Relaxed structures from a DFT study of an adatom of Cl on free-standing monolayer GeS (puckered)

They can include metastable forms and reference structures, such as a clean host or a free molecule. Learned potentials proposed many of the starting structures, and made any amorphous part.

A slab (ClGe50S50, charge -2, net moment 1 μB), relaxed in r2SCAN+rVV10:
101
Lattice="17.6653 0 0 0 23.0312 0 0 0 19" pbc="T T F"
Ge 0.041 4.464 6.794
Ge 3.492 4.464 6.795
Ge 0.003 9.148 6.82
Ge 3.53 9.148 6.82
Ge 10.599 9.14 6.82
Ge 7.061 9.154 6.828
Ge 14.137 9.154 6.827
Ge 0 13.791 6.842
Ge 3.533 13.791 6.842
Ge 7.069 13.783 6.834
Ge 10.599 13.778 6.826
Ge 14.129 13.783 6.834
Ge 7.023 4.479 6.872
Ge 10.599 4.521 6.865
Ge 14.175 4.478 6.871
Ge 3.537 18.425 6.919
Ge 7.074 18.389 6.881
Ge 10.599 18.37 6.866
Ge 14.124 18.389 6.881
Ge 17.661 18.425 6.919
Ge 7.075 22.974 6.929
Ge 10.599 22.96 6.914
Ge 14.122 22.974 6.928
Ge 0.017 0.017 7.016
Ge 3.516 0.017 7.016
S 1.766 2.929 7.062
S 8.827 7.548 7.138
S 12.371 7.548 7.138
S 1.766 7.552 7.125
S 5.3 7.562 7.141
S 15.898 7.562 7.141
S 1.766 12.188 7.135
S 5.297 12.185 7.134
S 8.832 12.177 7.131
S 12.366 12.177 7.13
S 15.901 12.185 7.133
S 5.28 2.873 7.215
S 8.834 2.924 7.199
S 12.364 2.924 7.199
S 15.918 2.873 7.214
S 1.766 16.815 7.193
S 5.295 16.798 7.178
S 8.833 16.768 7.157
S 12.365 16.768 7.156
S 15.903 16.798 7.178
S 1.766 21.406 7.25
S 5.304 21.395 7.233
S 8.84 21.359 7.221
S 12.358 21.359 7.221
S 15.894 21.395 7.232
S 0.009 5.235 9.125
S 3.524 5.235 9.126
S 0.002 9.872 9.124
S 3.531 9.872 9.124
S 7.067 9.872 9.131
S 10.599 9.865 9.124
S 14.131 9.871 9.131
S 7.066 14.464 9.149
S 10.599 14.463 9.145
S 14.132 14.464 9.149
S 7.086 0.639 9.235
S 10.599 0.64 9.22
S 14.112 0.639 9.234
S 7.053 5.248 9.156
S 14.145 5.247 9.155
S 10.599 5.264 9.158
S 0 14.476 9.153
S 3.533 14.476 9.154
S 7.078 19.046 9.193
S 10.599 19.032 9.191
S 14.12 19.046 9.192
S 3.541 19.091 9.227
S 17.657 19.091 9.227
S 3.58 0.541 9.34
S 17.618 0.54 9.34
Ge 1.766 6.819 9.441
Ge 5.263 6.832 9.45
Ge 15.935 6.832 9.449
Ge 8.816 6.852 9.449
Ge 12.383 6.852 9.449
Ge 1.766 11.469 9.438
Ge 5.298 11.468 9.439
Ge 8.835 11.467 9.441
Ge 12.363 11.467 9.441
Ge 15.9 11.468 9.439
Ge 5.279 2.218 9.539
Ge 8.837 2.246 9.515
Ge 12.361 2.246 9.515
Ge 15.919 2.218 9.538
Ge 1.766 16.076 9.482
Ge 5.307 16.07 9.476
Ge 8.835 16.062 9.468
Ge 12.363 16.061 9.467
Ge 15.891 16.07 9.475
Ge 8.843 20.637 9.52
Ge 12.355 20.637 9.52
Ge 1.766 20.71 9.546
Ge 5.327 20.68 9.53
Ge 15.871 20.68 9.53
Ge 1.766 2.03 10.072
Cl 1.768 1.105 12.206

A slab (ClGe50S50, charge +1), relaxed in HSE06:
101
Lattice="17.7165 0 0 0 23.2662 0 0 0 19" pbc="T T F"
Ge 0.002 9.191 7.323
Ge 3.548 9.201 7.324
Ge 7.086 9.208 7.325
Ge 10.625 9.201 7.323
Ge 14.172 9.191 7.322
Ge 0.003 13.848 7.334
Ge 14.171 13.848 7.334
Ge 3.545 13.879 7.349
Ge 10.628 13.879 7.348
Ge 0.007 4.575 7.411
Ge 3.56 4.562 7.398
Ge 7.086 4.553 7.407
Ge 10.613 4.562 7.398
Ge 14.167 4.575 7.411
Ge 7.086 13.903 7.358
Ge 0.013 18.495 7.395
Ge 14.161 18.495 7.395
Ge 3.541 18.612 7.476
Ge 7.087 18.621 7.483
Ge 10.632 18.612 7.476
Ge 7.087 23.233 7.499
Ge 3.578 23.258 7.517
Ge 10.595 23.258 7.517
Ge 0.053 0.057 7.6
Ge 14.121 0.057 7.6
S 15.945 12.249 7.63
S 1.78 12.262 7.639
S 12.393 12.262 7.638
S 1.778 2.96 7.746
S 12.395 2.96 7.746
S 1.777 7.593 7.652
S 5.319 7.6 7.65
S 8.854 7.6 7.65
S 12.396 7.593 7.651
S 15.945 7.587 7.653
S 5.321 12.291 7.654
S 8.852 12.291 7.654
S 15.945 16.924 7.711
S 1.778 16.96 7.745
S 12.395 16.96 7.744
S 5.318 2.949 7.76
S 8.855 2.949 7.76
S 15.945 2.971 7.762
S 5.306 17.012 7.759
S 8.868 17.012 7.758
S 5.316 21.621 7.815
S 8.857 21.621 7.815
S 1.768 21.661 7.832
S 12.405 21.661 7.832
S 15.945 21.677 7.929
S 0.003 9.924 9.617
S 3.549 9.934 9.62
S 7.087 9.94 9.621
S 10.624 9.934 9.619
S 14.171 9.924 9.617
S 0.006 5.314 9.692
S 3.549 5.314 9.68
S 7.087 5.315 9.687
S 10.624 5.314 9.679
S 14.167 5.314 9.692
S 0 14.543 9.653
S 14.173 14.543 9.653
S 3.545 14.584 9.664
S 7.087 14.619 9.667
S 10.628 14.584 9.663
S 3.55 0.693 9.811
S 7.087 0.675 9.795
S 10.623 0.693 9.81
S 0.051 19.206 9.786
S 14.123 19.206 9.785
S 3.527 19.313 9.791
S 7.087 19.292 9.797
S 10.647 19.313 9.791
Ge 15.945 20.476 9.805
S 0.026 0.761 9.853
S 14.147 0.761 9.852
Ge 1.773 11.526 9.938
Ge 5.317 11.538 9.948
Ge 8.857 11.538 9.948
Ge 12.4 11.526 9.938
Ge 15.945 11.52 9.933
Ge 1.782 6.931 9.965
Ge 5.319 6.93 9.963
Ge 8.854 6.93 9.963
Ge 12.391 6.931 9.964
Ge 15.945 6.929 9.967
Ge 1.764 16.134 10.028
Ge 12.409 16.134 10.027
Ge 15.945 16.111 10.009
Ge 5.308 16.198 10.031
Ge 8.866 16.198 10.03
Ge 5.332 2.304 10.078
Ge 8.841 2.304 10.078
Ge 1.819 2.366 10.073
Ge 12.354 2.366 10.072
Ge 15.945 2.386 10.083
Ge 5.329 20.911 10.111
Ge 8.845 20.911 10.111
Ge 1.824 20.965 10.114
Ge 12.35 20.965 10.113
Cl 15.945 21.497 11.678

A slab (ClGe50S50, net moment 1 μB), relaxed in HSE06:
101
Lattice="17.7165 0 0 0 23.2662 0 0 0 19" pbc="T T F"
Ge -0.001 4.553 7.13
Ge 3.54 4.559 7.139
Ge 7.087 4.555 7.138
Ge 10.633 4.559 7.139
Ge 14.175 4.553 7.13
Ge 0.001 9.214 7.137
Ge 3.544 9.212 7.138
Ge 7.087 9.212 7.139
Ge 10.629 9.212 7.138
Ge 14.173 9.214 7.137
Ge 0.001 13.877 7.149
Ge 3.541 13.88 7.146
Ge 7.087 13.885 7.149
Ge 10.632 13.88 7.146
Ge 14.173 13.877 7.149
Ge 0.02 23.185 7.057
Ge 3.54 23.155 7.121
Ge 7.087 23.172 7.132
Ge 10.633 23.155 7.121
Ge 14.153 23.185 7.057
Ge 3.544 18.549 7.167
Ge 7.087 18.535 7.16
Ge 10.629 18.549 7.166
Ge 14.181 18.551 7.174
Ge 17.71 18.552 7.175
S 15.945 21.63 7.291
S 5.312 2.949 7.437
S 8.861 2.949 7.437
S 15.945 2.944 7.432
S 1.772 2.952 7.439
S 12.402 2.952 7.44
S 1.772 7.607 7.443
S 5.316 7.606 7.446
S 8.858 7.606 7.446
S 12.401 7.607 7.443
S 15.945 7.609 7.441
S 1.771 12.271 7.447
S 5.315 12.277 7.447
S 8.859 12.277 7.447
S 12.402 12.271 7.447
S 15.945 12.272 7.448
S 1.766 21.546 7.42
S 12.407 21.546 7.42
S 5.32 21.561 7.443
S 8.854 21.561 7.443
S 5.31 16.933 7.467
S 8.863 16.933 7.467
S 15.945 16.94 7.471
S 1.763 16.951 7.478
S 12.411 16.952 7.477
S 3.537 0.612 9.414
S 7.087 0.627 9.425
S 10.636 0.612 9.414
S 14.18 0.587 9.369
S 17.71 0.588 9.369
S 3.542 5.275 9.433
S 7.087 5.272 9.432
S 10.631 5.275 9.433
S 14.176 5.274 9.424
S 17.714 5.274 9.424
S 0 9.936 9.43
S 3.544 9.937 9.43
S 7.087 9.941 9.43
S 10.629 9.937 9.43
S 14.173 9.936 9.43
S 0 14.592 9.446
S 3.541 14.597 9.441
S 7.087 14.599 9.445
S 10.632 14.597 9.441
S 14.173 14.593 9.446
S 0.022 19.232 9.505
S 14.151 19.232 9.504
S 3.541 19.273 9.459
S 7.087 19.253 9.453
S 10.633 19.273 9.459
Ge 1.749 2.201 9.725
Ge 5.306 2.226 9.728
Ge 8.868 2.226 9.728
Ge 12.424 2.201 9.726
Ge 15.945 2.184 9.718
Ge 1.768 6.88 9.736
Ge 5.315 6.88 9.74
Ge 8.858 6.88 9.74
Ge 12.406 6.879 9.736
Ge 15.945 6.88 9.734
Ge 1.772 11.541 9.74
Ge 5.314 11.545 9.739
Ge 8.859 11.545 9.739
Ge 12.402 11.541 9.74
Ge 15.945 11.54 9.74
Ge 15.945 20.724 9.708
Ge 1.787 20.91 9.738
Ge 5.323 20.871 9.747
Ge 8.85 20.871 9.747
Ge 12.386 20.91 9.738
Ge 1.771 16.195 9.767
Ge 5.313 16.204 9.756
Ge 8.86 16.204 9.756
Ge 12.403 16.196 9.766
Ge 15.945 16.193 9.764
Cl 15.943 20.988 11.943

A slab (ClGe50S50, net moment 1 μB), relaxed in HSE06:
101
Lattice="17.7165 0 0 0 23.2662 0 0 0 19" pbc="T T F"
Ge 0.021 23.22 7.05
Ge 14.153 23.22 7.05
Ge -0.001 4.596 7.109
Ge 3.541 4.602 7.117
Ge 7.087 4.598 7.116
Ge 10.633 4.602 7.117
Ge 14.175 4.596 7.109
Ge 0.001 9.267 7.139
Ge 3.545 9.265 7.14
Ge 7.087 9.265 7.14
Ge 10.629 9.265 7.14
Ge 14.173 9.267 7.139
Ge 3.542 23.19 7.116
Ge 7.087 23.208 7.128
Ge 10.632 23.19 7.116
Ge 0.001 13.929 7.182
Ge 3.541 13.934 7.18
Ge 7.087 13.939 7.183
Ge 10.633 13.934 7.18
Ge 14.173 13.929 7.182
Ge 3.544 18.591 7.197
Ge 7.087 18.577 7.19
Ge 10.63 18.591 7.197
Ge 14.182 18.595 7.206
Ge 17.709 18.595 7.206
S 15.945 21.667 7.292
S 1.772 2.995 7.418
S 5.313 2.992 7.416
S 8.862 2.992 7.416
S 12.402 2.995 7.418
S 15.945 2.988 7.411
S 1.773 7.658 7.433
S 5.316 7.657 7.436
S 8.858 7.657 7.436
S 12.401 7.658 7.433
S 15.945 7.66 7.431
S 1.767 21.584 7.426
S 12.407 21.584 7.426
S 1.772 12.322 7.473
S 5.315 12.329 7.472
S 8.859 12.33 7.472
S 12.402 12.322 7.473
S 15.945 12.322 7.473
S 1.762 16.997 7.517
S 5.31 16.976 7.504
S 8.864 16.976 7.504
S 12.412 16.996 7.517
S 15.945 16.984 7.51
S 5.32 21.599 7.45
S 8.854 21.599 7.45
S 14.181 0.637 9.357
S 17.71 0.638 9.357
S 3.537 0.664 9.403
S 7.087 0.679 9.415
S 10.637 0.664 9.403
S -0.002 5.316 9.404
S 3.543 5.317 9.412
S 7.087 5.314 9.411
S 10.631 5.317 9.412
S 14.176 5.316 9.404
S 0.001 9.973 9.438
S 3.545 9.975 9.437
S 7.087 9.979 9.436
S 10.629 9.975 9.437
S 14.173 9.973 9.438
S 0.001 14.635 9.483
S 3.541 14.641 9.479
S 7.087 14.643 9.482
S 10.633 14.641 9.478
S 14.173 14.635 9.483
S 0.021 19.29 9.532
S 3.541 19.327 9.485
S 7.087 19.306 9.479
S 10.633 19.327 9.485
S 14.153 19.29 9.532
Ge 15.945 2.236 9.7
Ge 1.749 2.253 9.707
Ge 5.306 2.279 9.71
Ge 8.868 2.279 9.71
Ge 12.425 2.253 9.707
Ge 1.768 6.92 9.722
Ge 5.316 6.92 9.725
Ge 8.859 6.92 9.725
Ge 12.406 6.92 9.722
Ge 15.945 6.921 9.72
Ge 15.945 20.786 9.719
Ge 1.772 11.576 9.759
Ge 5.314 11.58 9.758
Ge 8.86 11.58 9.757
Ge 12.402 11.576 9.759
Ge 15.945 11.574 9.759
Ge 1.77 16.239 9.805
Ge 5.314 16.248 9.793
Ge 8.86 16.248 9.793
Ge 12.404 16.239 9.805
Ge 15.945 16.235 9.802
Ge 5.324 20.927 9.76
Ge 8.85 20.927 9.76
Ge 1.788 20.967 9.75
Ge 12.386 20.967 9.75
Cl 15.946 21.084 11.95

A slab (ClGe50S50, charge -1), relaxed in HSE06:
101
Lattice="17.7165 0 0 0 23.2662 0 0 0 19" pbc="T T F"
Ge 3.533 4.593 6.803
Ge 7.087 4.576 6.8
Ge 10.64 4.593 6.803
Ge 14.178 4.593 6.794
Ge 17.711 4.593 6.794
Ge 3.54 9.29 6.801
Ge 7.087 9.287 6.798
Ge 10.633 9.29 6.802
Ge 14.176 9.3 6.808
Ge 17.714 9.3 6.808
Ge 7.087 13.936 6.84
Ge 3.546 13.957 6.85
Ge 14.219 23.116 6.779
Ge 17.671 23.116 6.779
Ge 0.001 13.999 6.892
Ge 10.628 13.957 6.85
Ge 14.172 13.999 6.893
Ge 3.546 18.582 6.922
Ge 7.087 18.567 6.91
Ge 10.627 18.582 6.922
Ge 3.483 23.127 6.866
Ge 10.69 23.127 6.867
Ge 7.087 23.178 6.862
Ge 14.194 18.652 7.019
Ge 17.696 18.652 7.019
S 1.768 3.005 7.12
S 5.306 2.985 7.116
S 8.867 2.985 7.117
S 12.405 3.005 7.12
S 15.945 3.001 7.105
S 1.766 7.688 7.095
S 5.313 7.681 7.09
S 8.86 7.681 7.09
S 12.407 7.688 7.095
S 15.945 7.693 7.098
S 5.313 12.324 7.106
S 8.86 12.324 7.106
S 1.763 12.358 7.133
S 12.41 12.358 7.133
S 15.945 21.595 7.077
S 15.945 12.381 7.154
S 1.775 16.99 7.202
S 5.321 16.959 7.197
S 8.852 16.959 7.197
S 12.399 16.99 7.203
S 15.945 16.998 7.223
S 1.742 21.514 7.212
S 12.431 21.514 7.212
S 5.313 21.579 7.193
S 8.861 21.579 7.193
S 3.523 0.664 9.131
S 7.087 0.679 9.134
S 10.65 0.664 9.132
S 14.182 0.665 9.099
S 17.708 0.665 9.099
S 7.087 5.34 9.078
S 3.542 5.351 9.085
S 10.631 5.351 9.085
S 14.176 5.353 9.083
S 17.713 5.353 9.083
S -0.002 10.011 9.1
S 3.54 10.001 9.092
S 7.087 9.995 9.089
S 10.633 10 9.092
S 14.175 10.011 9.101
S 3.555 14.616 9.145
S 7.087 14.596 9.144
S 10.618 14.616 9.146
S 0.01 14.665 9.19
S 14.164 14.665 9.19
S 3.563 19.274 9.22
S 7.087 19.277 9.202
S 10.61 19.274 9.22
S 0.061 19.14 9.347
S 14.112 19.14 9.347
Ge 15.945 2.245 9.415
Ge 1.73 2.258 9.42
Ge 5.292 2.269 9.412
Ge 8.881 2.269 9.412
Ge 12.444 2.258 9.42
Ge 5.315 6.948 9.379
Ge 8.858 6.948 9.379
Ge 1.765 6.951 9.384
Ge 12.408 6.951 9.385
Ge 15.945 6.952 9.388
Ge 1.773 11.613 9.41
Ge 5.315 11.605 9.393
Ge 8.858 11.605 9.393
Ge 12.4 11.613 9.411
Ge 15.945 11.618 9.424
Ge 5.323 16.21 9.471
Ge 8.85 16.21 9.471
Ge 1.797 16.263 9.486
Ge 12.376 16.262 9.486
Ge 15.945 16.288 9.507
Ge 1.741 20.847 9.526
Ge 12.432 20.847 9.526
Ge 5.317 20.888 9.493
Ge 8.857 20.888 9.493
Ge 15.945 20.591 10.152
Cl 15.945 19.609 12.221

A slab (ClGe50S50, charge +1), relaxed in rev-vdW-DF2:
101
Lattice="18.3517 0 0 0 21.881 0 0 0 19" pbc="T T F"
Ge 3.693 4.373 7.338
Ge 10.989 4.373 7.338
Ge 0.006 8.734 7.309
Ge 3.685 8.741 7.308
Ge 7.341 8.747 7.305
Ge 10.998 8.741 7.308
Ge 14.676 8.734 7.309
Ge 0.007 13.094 7.328
Ge 3.676 13.133 7.341
Ge 11.006 13.133 7.341
Ge 14.675 13.094 7.328
Ge 7.341 0.022 7.405
Ge 3.702 0.051 7.419
Ge 10.98 0.051 7.419
Ge 0.01 4.4 7.354
Ge 7.341 4.352 7.357
Ge 14.672 4.4 7.354
Ge 7.341 13.167 7.354
Ge 0.014 17.459 7.35
Ge 14.669 17.46 7.351
Ge 3.665 17.58 7.433
Ge 7.341 17.579 7.43
Ge 11.017 17.58 7.433
Ge 0.058 0.144 7.482
Ge 14.624 0.144 7.483
S 1.844 2.74 7.614
S 5.507 2.715 7.632
S 9.176 2.714 7.632
S 12.838 2.74 7.614
S 16.517 2.77 7.636
S 1.848 7.104 7.565
S 5.517 7.102 7.562
S 9.165 7.102 7.562
S 12.834 7.104 7.565
S 16.517 7.094 7.566
S 1.85 11.478 7.572
S 5.517 11.52 7.59
S 9.166 11.52 7.59
S 12.832 11.478 7.572
S 16.517 11.467 7.566
S 16.517 15.849 7.609
S 1.832 15.891 7.652
S 5.484 15.944 7.659
S 9.198 15.944 7.659
S 12.85 15.892 7.652
S 1.819 20.317 7.669
S 5.506 20.261 7.665
S 9.176 20.261 7.665
S 12.864 20.317 7.669
S 16.517 20.367 7.818
S 0.012 4.948 9.709
S 3.683 4.944 9.689
S 7.341 4.93 9.707
S 10.999 4.944 9.689
S 14.67 4.948 9.709
S 0.006 9.278 9.672
S 3.686 9.291 9.673
S 7.341 9.296 9.67
S 10.996 9.291 9.673
S 14.676 9.278 9.673
S 0.002 13.62 9.704
S 14.68 13.62 9.704
S 3.673 13.667 9.716
S 7.341 13.719 9.723
S 11.009 13.668 9.716
S 3.668 0.572 9.783
S 7.341 0.566 9.769
S 11.014 0.572 9.783
S 0.034 0.679 9.799
S 14.649 0.679 9.799
S 0.036 18.008 9.786
S 14.646 18.009 9.787
S 3.635 18.14 9.799
S 7.341 18.088 9.797
S 11.047 18.141 9.799
Ge 16.517 19.264 9.782
Ge 1.855 6.591 9.935
Ge 5.516 6.582 9.932
Ge 9.166 6.582 9.932
Ge 12.827 6.591 9.935
Ge 16.517 6.59 9.936
Ge 1.844 10.913 9.933
Ge 5.513 10.928 9.947
Ge 9.17 10.928 9.947
Ge 12.838 10.913 9.934
Ge 16.517 10.905 9.932
Ge 5.516 2.215 10.005
Ge 9.166 2.215 10.005
Ge 1.873 2.294 9.998
Ge 12.809 2.293 9.998
Ge 16.517 2.316 10.01
Ge 1.835 15.247 10.004
Ge 12.847 15.247 10.004
Ge 16.517 15.225 9.977
Ge 5.499 15.334 10.004
Ge 9.183 15.334 10.004
Ge 5.519 19.749 10.034
Ge 9.162 19.749 10.034
Ge 1.881 19.843 10.024
Ge 12.801 19.844 10.024
Cl 16.518 20.28 11.695

A slab (ClGe50S50, net moment 1 μB), relaxed in rev-vdW-DF2:
101
Lattice="18.3517 0 0 0 21.881 0 0 0 19" pbc="T T F"
Ge 0.012 21.871 7.018
Ge 14.67 21.871 7.018
S 16.517 20.296 7.141
Ge 3.672 21.864 7.148
Ge 11.009 21.864 7.148
Ge 7.341 0.005 7.179
Ge 3.661 4.39 7.217
Ge 7.341 4.389 7.216
Ge 11.021 4.39 7.217
Ge 14.688 4.375 7.195
Ge 18.346 4.375 7.195
Ge 0.001 8.769 7.249
Ge 14.681 8.769 7.249
Ge 3.668 17.52 7.225
Ge 7.341 17.497 7.221
Ge 11.014 17.52 7.225
Ge 14.696 17.542 7.216
Ge 18.338 17.542 7.215
Ge 3.672 8.764 7.259
Ge 7.341 8.763 7.269
Ge 11.01 8.764 7.259
Ge 0.001 13.14 7.256
Ge 3.666 13.149 7.268
Ge 11.016 13.149 7.268
Ge 14.681 13.14 7.256
Ge 7.341 13.157 7.277
S 1.832 2.743 7.428
S 5.5 2.747 7.425
S 9.181 2.747 7.425
S 12.85 2.744 7.428
S 16.517 2.726 7.424
S 1.838 20.217 7.365
S 5.512 20.24 7.422
S 9.169 20.241 7.422
S 12.843 20.217 7.365
S 1.836 7.126 7.48
S 5.507 7.12 7.494
S 9.174 7.12 7.494
S 12.845 7.126 7.48
S 16.517 7.13 7.473
S 1.836 11.502 7.506
S 5.503 11.516 7.512
S 9.179 11.516 7.512
S 12.846 11.502 7.506
S 16.517 11.503 7.5
S 1.817 15.902 7.487
S 5.498 15.867 7.486
S 9.183 15.867 7.486
S 12.865 15.902 7.487
S 16.517 15.89 7.467
S 14.709 0.449 9.403
S 18.324 0.449 9.403
S 3.657 0.53 9.51
S 11.024 0.53 9.51
S 7.341 0.56 9.536
S 3.661 4.904 9.582
S 7.341 4.899 9.583
S 11.021 4.904 9.582
S 14.689 4.907 9.556
S 18.345 4.907 9.556
S -0.001 9.304 9.61
S 3.67 9.305 9.618
S 7.341 9.312 9.625
S 11.011 9.304 9.618
S 14.683 9.304 9.61
S 3.658 13.711 9.623
S 7.341 13.708 9.632
S 11.024 13.711 9.623
S 14.686 13.704 9.61
S 18.348 13.704 9.61
S 3.66 18.099 9.573
S 7.341 18.074 9.569
S 11.022 18.098 9.573
S 14.692 18.109 9.588
S 18.341 18.109 9.588
Ge 16.517 19.676 9.708
Ge 1.788 2.117 9.765
Ge 12.894 2.117 9.765
Ge 16.517 2.074 9.761
Ge 5.491 2.185 9.775
Ge 9.19 2.185 9.775
Ge 1.822 6.543 9.83
Ge 5.5 6.538 9.843
Ge 9.181 6.538 9.843
Ge 12.86 6.543 9.83
Ge 16.517 6.545 9.822
Ge 1.824 15.348 9.848
Ge 12.858 15.348 9.848
Ge 16.517 15.349 9.832
Ge 5.501 15.351 9.849
Ge 9.181 15.351 9.849
Ge 5.508 19.721 9.792
Ge 9.173 19.721 9.792
Ge 1.836 19.775 9.755
Ge 12.846 19.775 9.755
Ge 1.833 10.943 9.861
Ge 5.502 10.949 9.866
Ge 9.18 10.949 9.866
Ge 12.849 10.943 9.861
Ge 16.517 10.943 9.856
Cl 16.517 19.977 11.982

A slab (ClGe50S50, charge -1), relaxed in rev-vdW-DF2:
101
Lattice="18.3517 0 0 0 21.881 0 0 0 19" pbc="T T F"
Ge 14.733 21.762 6.819
Ge 18.3 21.762 6.819
Ge 14.696 4.34 6.888
Ge 18.337 4.34 6.888
Ge 3.648 4.365 6.904
Ge 7.341 4.36 6.901
Ge 11.034 4.365 6.904
Ge 3.661 8.766 6.916
Ge 7.341 8.767 6.918
Ge 11.02 8.766 6.916
Ge 14.687 8.775 6.917
Ge 18.346 8.775 6.917
Ge 7.341 13.126 6.931
Ge 3.667 13.154 6.938
Ge 11.015 13.154 6.938
Ge 3.673 17.49 6.943
Ge 7.341 17.473 6.933
Ge 11.009 17.49 6.943
S 16.517 20.172 6.872
Ge 3.631 21.817 6.907
Ge 11.051 21.817 6.907
Ge 7.341 21.868 6.915
Ge -0.001 13.191 6.962
Ge 14.682 13.191 6.962
Ge 14.711 17.595 7.012
Ge 18.322 17.594 7.012
S 1.828 2.727 7.131
S 5.495 2.729 7.129
S 9.186 2.729 7.129
S 12.853 2.727 7.13
S 16.517 2.696 7.117
S 1.824 7.128 7.138
S 5.5 7.126 7.138
S 9.181 7.126 7.138
S 12.858 7.128 7.137
S 16.517 7.135 7.14
S 5.5 11.487 7.143
S 9.182 11.487 7.143
S 1.824 11.523 7.163
S 12.858 11.523 7.163
S 16.517 11.541 7.174
S 5.518 15.836 7.176
S 9.164 15.836 7.176
S 1.842 15.884 7.174
S 12.84 15.884 7.174
S 16.517 15.911 7.189
S 1.832 20.153 7.155
S 5.509 20.228 7.155
S 9.172 20.228 7.155
S 12.85 20.153 7.155
S 14.7 0.468 9.219
S 18.333 0.467 9.219
S 14.691 4.916 9.244
S 18.342 4.916 9.244
S 3.653 0.526 9.253
S 11.028 0.526 9.253
S 7.341 0.557 9.264
S 3.661 4.926 9.258
S 7.341 4.921 9.252
S 11.02 4.926 9.258
S 3.659 9.307 9.27
S 7.341 9.305 9.272
S 11.022 9.307 9.27
S 14.687 9.321 9.273
S 18.346 9.321 9.273
S 7.341 13.636 9.292
S 0.004 13.719 9.315
S 3.678 13.667 9.292
S 11.003 13.667 9.292
S 14.678 13.719 9.315
S 3.696 18.036 9.301
S 7.341 18.046 9.284
S 10.986 18.036 9.301
S 0.032 17.978 9.381
S 14.649 17.978 9.381
Ge 1.775 2.119 9.484
Ge 12.906 2.119 9.484
Ge 16.517 2.088 9.483
Ge 5.481 2.176 9.483
Ge 9.201 2.176 9.483
Ge 1.817 6.555 9.489
Ge 5.499 6.56 9.489
Ge 9.183 6.56 9.489
Ge 12.865 6.555 9.489
Ge 16.517 6.551 9.491
Ge 5.5 10.948 9.497
Ge 9.181 10.948 9.497
Ge 1.831 10.958 9.512
Ge 12.851 10.958 9.511
Ge 16.517 10.966 9.518
Ge 5.512 15.29 9.529
Ge 9.169 15.29 9.529
Ge 1.845 15.352 9.532
Ge 12.837 15.352 9.532
Ge 16.517 15.386 9.547
Ge 1.822 19.657 9.534
Ge 5.508 19.683 9.516
Ge 9.174 19.683 9.516
Ge 12.86 19.657 9.534
Ge 16.517 19.589 9.922
Cl 16.516 19.001 12.181
